Relaxed surfaces of LaRu3C (Pm-3m)

Miller indices refer to the conventional cell with roughly a = 4.2 Å. A slab's termination, or an adsorbate's site, needn't be the most stable one. Unless it was free, the lattice is the bulk crystal's, which may come from another functional.

A (111) slab (12 C, 12 La and 36 Ru atoms), relaxed in r2SCAN+rVV10:
60
Lattice="5.9364 0 0 0 10.2821 0 0 0 30.1811" pbc="T T F"
C 0 10.268 8.632
La 0 3.583 8.673
La 2.968 8.457 8.757
Ru 1.586 0.955 9.127
Ru 4.35 0.955 9.127
Ru 0 8.381 9.08
Ru 1.514 5.948 9.241
Ru 4.422 5.948 9.241
Ru 2.968 3.462 9.277
C 0 6.721 10.304
C 2.968 1.83 10.439
Ru 1.353 2.617 11.398
Ru 4.583 2.617 11.398
Ru 1.527 7.749 11.393
Ru 4.409 7.749 11.393
Ru 2.968 10.214 11.35
Ru 0 5.039 11.452
La 0 10.255 11.463
La 2.968 5.15 11.557
C 2.968 8.563 12.645
C 0 3.426 12.781
La 2.968 1.714 13.808
Ru 0 1.703 13.893
Ru 1.479 4.282 13.93
Ru 4.458 4.282 13.93
La 0 6.859 13.852
Ru 2.968 6.881 13.893
Ru 1.499 9.421 13.86
Ru 4.438 9.421 13.86
C 2.968 5.182 15.116
C 0 10.241 15.066
Ru 1.489 0.859 16.251
Ru 4.447 0.859 16.251
Ru 2.968 3.438 16.288
Ru 1.469 6.002 16.321
Ru 4.467 6.002 16.321
Ru 0 8.543 16.289
La 2.968 8.564 16.33
La 0 3.427 16.373
C 2.968 1.715 17.4
C 0 6.861 17.536
La 0 10.273 18.624
Ru 2.968 0.102 18.729
La 2.968 5.168 18.719
Ru 1.615 2.525 18.783
Ru 4.321 2.525 18.783
Ru 0 5.21 18.831
Ru 1.441 7.674 18.789
Ru 4.496 7.674 18.789
C 0 3.311 19.742
C 2.968 8.702 19.877
Ru 0 1.679 20.904
Ru 1.454 9.476 20.94
Ru 4.482 9.476 20.94
Ru 1.382 4.186 21.054
Ru 4.554 4.186 21.054
Ru 2.968 7.043 21.101
La 0 6.967 21.424
La 2.968 1.558 21.509
C 2.968 5.156 21.549

A (111) slab (6 C, 6 La and 18 Ru atoms), relaxed in r2SCAN+rVV10 with the first 10 atoms held:
30
Lattice="5.9364 0 0 2.9682 5.1411 0 0 0 28.9694" pbc="T T F"
C 2.968 1.714 12.667
Ru 1.484 0.857 13.879
Ru 4.452 0.857 13.879
Ru 2.968 3.427 13.879
La 5.936 3.427 13.879
C 0 0 15.091
La 2.968 1.714 16.302
Ru 5.936 1.714 16.302
Ru 4.452 4.284 16.302
Ru 7.42 4.284 16.302
C 0 0 8.38
La 2.968 1.714 8.712
Ru 5.936 1.789 9.135
Ru 4.518 4.246 9.135
Ru 7.355 4.246 9.135
C 5.936 3.427 10.442
Ru 2.968 0.088 11.386
Ru 1.561 2.526 11.386
Ru 4.376 2.526 11.386
La 0 0 11.481
C 5.936 3.427 17.534
La 0 0 18.659
Ru 4.503 2.6 18.769
Ru 7.37 2.6 18.769
Ru 5.936 5.083 18.769
C 2.968 1.714 20.024
Ru 1.452 0.838 20.964
Ru 4.484 0.838 20.964
Ru 2.968 3.464 20.964
La 5.936 3.427 21.498

A (210) slab (12 C, 12 La and 36 Ru atoms), relaxed in r2SCAN+rVV10:
60
Lattice="8.3953 0 0 0 9.3863 0 0 0 26.9035" pbc="T T F"
Ru 7.271 2.771 7.96
Ru 1.279 1.305 8.309
C 0.693 3.172 8.325
Ru 2.599 8.439 8.416
La 4.126 5.278 8.537
La 8.381 5.903 8.644
Ru 6.734 0.499 8.988
Ru 4.923 8.235 9.443
Ru 1.966 3.845 9.651
Ru 0.495 8.739 9.672
Ru 6.306 3.845 9.831
C 7.037 8.054 9.938
La 4.035 1.714 10.227
C 3.109 8.451 10.257
Ru 2.124 6.597 10.563
Ru 6.196 6.392 10.682
La 0.013 1.993 10.815
Ru 4.133 4.59 11.462
Ru 0.005 4.804 11.513
C 2.09 4.767 11.479
Ru 6.3 0.039 11.593
C 6.253 4.617 11.737
Ru 2.053 9.308 11.712
Ru 6.166 2.741 12.484
Ru 2.161 2.824 12.485
La 4.203 7.487 12.534
La 8.351 7.506 12.507
Ru 4.182 0.958 13.295
C 6.304 0.853 13.448
Ru 2.087 5.614 13.414
C 2.106 1.025 13.455
Ru 6.284 5.649 13.489
Ru 8.38 0.919 13.609
La 0.006 3.776 14.369
La 4.154 3.757 14.397
Ru 6.359 8.44 14.419
Ru 1.969 8.522 14.42
Ru 6.25 1.955 15.191
C 2.055 6.646 15.166
Ru 2.103 1.838 15.31
Ru 4.203 6.459 15.39
C 6.288 6.496 15.425
Ru 8.331 6.674 15.442
La 4.211 9.271 16.089
Ru 1.999 4.872 16.221
Ru 6.322 4.666 16.341
C 7.307 2.812 16.646
La 8.233 0.164 16.676
C 2.839 3.209 16.966
Ru 2.109 7.419 17.073
Ru 4.693 2.525 17.232
Ru 6.164 7.419 17.252
Ru 0.725 3.029 17.46
Ru 2.536 1.378 17.915
La 4.183 5.361 18.26
La 8.324 5.986 18.367
Ru 6.797 2.825 18.487
Ru 5.477 0.573 18.595
C 4.891 8.091 18.579
Ru 3.074 8.492 18.943

A (100) slab (4 C, 4 La and 12 Ru atoms), relaxed in r2SCAN+rVV10 with the first 10 atoms held:
20
Lattice="4.1977 0 0 0 4.1977 0 0 0 30.3318" pbc="T T F"
La 0 0 12.018
Ru 2.099 2.099 12.018
Ru 2.099 0 14.117
Ru 0 2.099 14.117
C 2.099 2.099 14.117
La 0 0 16.215
Ru 2.099 2.099 16.215
Ru 2.099 0 18.314
Ru 0 2.099 18.314
C 2.099 2.099 18.314
La 0 0 7.61
Ru 2.099 2.099 8.023
Ru 2.099 0 9.839
Ru 0 2.099 9.839
C 2.099 2.099 9.998
La 0 0 20.439
Ru 2.099 2.099 20.452
Ru 2.099 0 22.43
Ru 0 2.099 22.43
C 2.099 2.099 22.509

A (110) slab (5 C, 5 La and 15 Ru atoms), relaxed in r2SCAN+rVV10:
25
Lattice="4.1977 0 0 0 5.9364 0 0 0 30.481" pbc="T T F"
Ru 2.099 1.004 7.993
La 0 3.19 9.075
Ru 0 0.26 9.365
C 2.099 5.809 9.473
Ru 2.099 1.611 10.707
Ru 2.099 4.453 10.86
Ru 0 3.007 12.171
La 0 0.034 12.297
C 2.099 2.915 12.308
Ru 2.099 1.481 13.776
Ru 2.099 4.444 13.758
Ru 0 0.017 15.24
La 0 2.977 15.24
C 2.099 5.898 15.24
Ru 2.099 1.481 16.705
Ru 2.099 4.444 16.723
La 0 0.034 18.184
C 2.099 2.915 18.173
Ru 0 3.007 18.31
Ru 2.099 4.453 19.621
Ru 2.099 1.611 19.774
C 2.099 5.809 21.008
Ru 0 0.26 21.116
La 0 3.19 21.406
Ru 2.099 1.004 22.488
